Relaxed structures: Fm-3m Ir(110) on P6222 NbSi2(10-10)

3 cells of Ir(110) on 1 of NbSi2(10-10), with [1-1-2] along [1-210]; the film is strained by +1.9% and −0.9% in the plane and −0.1% along its normal. The learned potential PET-MAD placed the film on the substrate, for up to three pairs of terminations. DFT then relaxed up to 6 Å on each side of the interface, with the rest of the substrate held and the rest of the film rigid, and the same atoms of each slab alone.

The interface (Ir27Nb9Si18), relaxed in r2SCAN+rVV10:
54
Lattice="4.7846 0 0 0 6.5756 0 0 0 38.4" pbc="T T F"
Si 2.398 2.194 7.537
Nb 1.26 4.39 8.214
Nb 3.525 6.571 8.212
Si 0.001 2.194 8.883
Si 1.131 0.041 9.456
Si 3.649 4.344 9.459
Nb 2.39 2.193 10.266
Si 1.14 4.407 10.848
Si 3.647 6.554 10.848
Si 4.782 2.191 11.499
Nb 1.196 0 12.289
Nb 3.59 4.386 12.289
Si 2.392 2.192 13.026
Si 3.532 0 13.684
Si 1.253 4.384 13.684
Nb 0 2.192 14.345
Si 3.531 4.388 15.001
Si 1.253 6.572 15.001
Si 2.392 2.193 15.652
Nb 3.612 0.037 16.423
Nb 1.171 4.348 16.423
Si 4.784 2.193 17.362
Si 1.214 0.005 17.715
Si 3.57 4.38 17.715
Nb 2.391 2.193 18.559
Si 3.831 0.052 19.151
Si 0.952 4.333 19.151
Ir 4.784 2.193 20.148
Ir 3.299 4.411 20.11
Ir 1.484 6.549 20.11
Ir 2.392 2.192 21.509
Ir 3.969 0.014 21.621
Ir 0.815 4.371 21.621
Ir 1.576 0.005 22.898
Ir 0 2.192 22.884
Ir 3.208 4.38 22.898
Ir 3.974 0.001 24.292
Ir 2.392 2.192 24.285
Ir 0.81 4.384 24.292
Ir 1.595 0 25.632
Ir 0 2.192 25.632
Ir 3.19 4.384 25.632
Ir 3.987 0.001 26.949
Ir 2.392 2.193 26.949
Ir 0.797 4.385 26.949
Ir 1.598 0.001 28.323
Ir 0.004 2.193 28.323
Ir 3.193 4.385 28.323
Ir 3.992 0.002 29.724
Ir 2.397 2.193 29.724
Ir 0.802 4.385 29.724
Ir 1.6 0.003 30.909
Ir 0.005 2.195 30.909
Ir 3.195 4.386 30.909

The strained slab of Fm-3m Ir(110) alone (Ir27), relaxed in r2SCAN+rVV10:
27
Lattice="4.7846 0 0 0 6.5756 0 0 0 24" pbc="T T F"
Ir 0.004 2.19 6.73
Ir 3.193 4.382 6.73
Ir 1.599 6.574 6.73
Ir 2.397 2.19 7.912
Ir 0.802 4.382 7.912
Ir 3.991 6.574 7.912
Ir 0.004 2.19 9.314
Ir 3.194 4.382 9.314
Ir 1.599 6.574 9.314
Ir 2.397 2.19 10.67
Ir 0.802 4.382 10.67
Ir 3.991 6.574 10.67
Ir 0.004 2.19 12.006
Ir 3.193 4.382 12.006
Ir 1.599 6.574 12.006
Ir 2.396 2.191 13.323
Ir 0.801 4.383 13.323
Ir 3.99 6.575 13.323
Ir 0.007 2.191 14.697
Ir 3.197 4.383 14.697
Ir 1.602 6.575 14.697
Ir 3.995 0 16.099
Ir 2.401 2.192 16.099
Ir 0.806 4.383 16.099
Ir 1.604 0.001 17.283
Ir 0.009 2.193 17.283
Ir 3.199 4.385 17.283

The interface (Ir27Nb9Si18), relaxed in r2SCAN+rVV10:
54
Lattice="4.7846 0 0 0 6.5756 0 0 0 36" pbc="T T F"
Si 1.038 0.24 6.534
Si 3.747 4.141 6.538
Si 2.395 2.189 6.938
Nb 1.241 4.4 7.654
Nb 3.549 6.554 7.656
Si 0.004 2.189 8.257
Si 3.656 4.407 9.095
Si 1.129 6.552 9.09
Nb 2.393 2.191 9.714
Si 3.642 0.017 10.36
Si 1.143 4.366 10.358
Si 0.001 2.192 10.977
Nb 1.196 0 11.76
Nb 3.588 4.384 11.76
Si 2.377 2.2 12.423
Si 3.521 0.009 13.181
Si 1.256 4.38 13.153
Nb 0.015 2.193 13.846
Si 3.548 4.43 14.501
Si 1.19 6.528 14.53
Si 2.426 2.147 14.866
Nb 1.198 4.344 15.829
Nb 3.475 6.562 15.954
Si 0.639 1.779 16.469
Nb 3.418 3.215 17.066
Si 0.141 5.312 17.875
Si 2.103 0.976 17.991
Ir 2.573 5.332 18.538
Ir 4.377 0.949 18.575
Ir 1.087 3.15 18.658
Ir 3.452 3.159 20.096
Ir 0.272 5.341 20.23
Ir 1.834 0.97 20.275
Ir 4.253 0.968 21.505
Ir 1.054 3.162 21.493
Ir 2.642 5.343 21.494
Ir 1.87 0.967 22.921
Ir 3.452 3.157 22.868
Ir 0.248 5.345 22.905
Ir 4.249 0.966 24.234
Ir 1.059 3.158 24.234
Ir 2.654 5.349 24.234
Ir 1.856 0.965 25.551
Ir 3.451 3.156 25.551
Ir 0.261 5.348 25.551
Ir 4.252 0.965 26.925
Ir 1.063 3.157 26.925
Ir 2.658 5.348 26.925
Ir 1.861 0.964 28.327
Ir 3.456 3.156 28.327
Ir 0.266 5.348 28.327
Ir 4.255 0.963 29.511
Ir 1.065 3.155 29.511
Ir 2.66 5.347 29.511

The interface (Ir27Nb9Si18), relaxed in r2SCAN+rVV10:
54
Lattice="4.7846 0 0 0 6.5756 0 0 0 38.4" pbc="T T F"
Nb 4.781 2.188 7.508
Si 3.651 4.39 7.912
Si 1.13 6.562 7.903
Si 2.389 2.19 8.543
Nb 3.605 0.016 9.333
Nb 1.181 4.37 9.331
Si 0.003 2.193 10.129
Si 1.157 0.003 10.704
Si 3.627 4.379 10.704
Nb 2.391 2.191 11.412
Si 1.134 4.39 12.03
Si 3.652 6.57 12.034
Si 0 2.192 12.697
Nb 1.196 0 13.452
Nb 3.588 4.384 13.452
Si 2.392 2.192 14.213
Si 3.547 0.004 14.845
Si 1.237 4.379 14.843
Nb 0 2.191 15.603
Si 1.272 0.008 16.189
Si 3.512 4.374 16.188
Si 2.392 2.192 16.867
Nb 1.165 4.39 17.534
Nb 3.619 6.568 17.534
Si 0.001 2.19 18.82
Si 3.311 4.449 19.15
Si 1.476 6.507 19.151
Ir 2.393 2.19 19.461
Ir 4.032 0.046 20.179
Ir 0.756 4.334 20.179
Ir 1.597 0.031 21.564
Ir 0.003 2.189 21.559
Ir 3.191 4.348 21.563
Ir 2.395 2.189 22.89
Ir 0.802 4.383 22.896
Ir 3.986 6.572 22.896
Ir 0.003 2.189 24.253
Ir 3.188 4.383 24.291
Ir 1.602 6.571 24.292
Ir 2.395 2.189 25.622
Ir 0.8 4.381 25.622
Ir 3.99 6.572 25.622
Ir 0.002 2.19 26.938
Ir 3.192 4.382 26.938
Ir 1.597 6.574 26.938
Ir 2.398 2.19 28.312
Ir 0.803 4.382 28.312
Ir 3.993 6.574 28.312
Ir 0.007 2.19 29.714
Ir 3.197 4.382 29.714
Ir 1.602 6.574 29.714
Ir 3.995 0 30.899
Ir 2.4 2.192 30.899
Ir 0.805 4.383 30.899
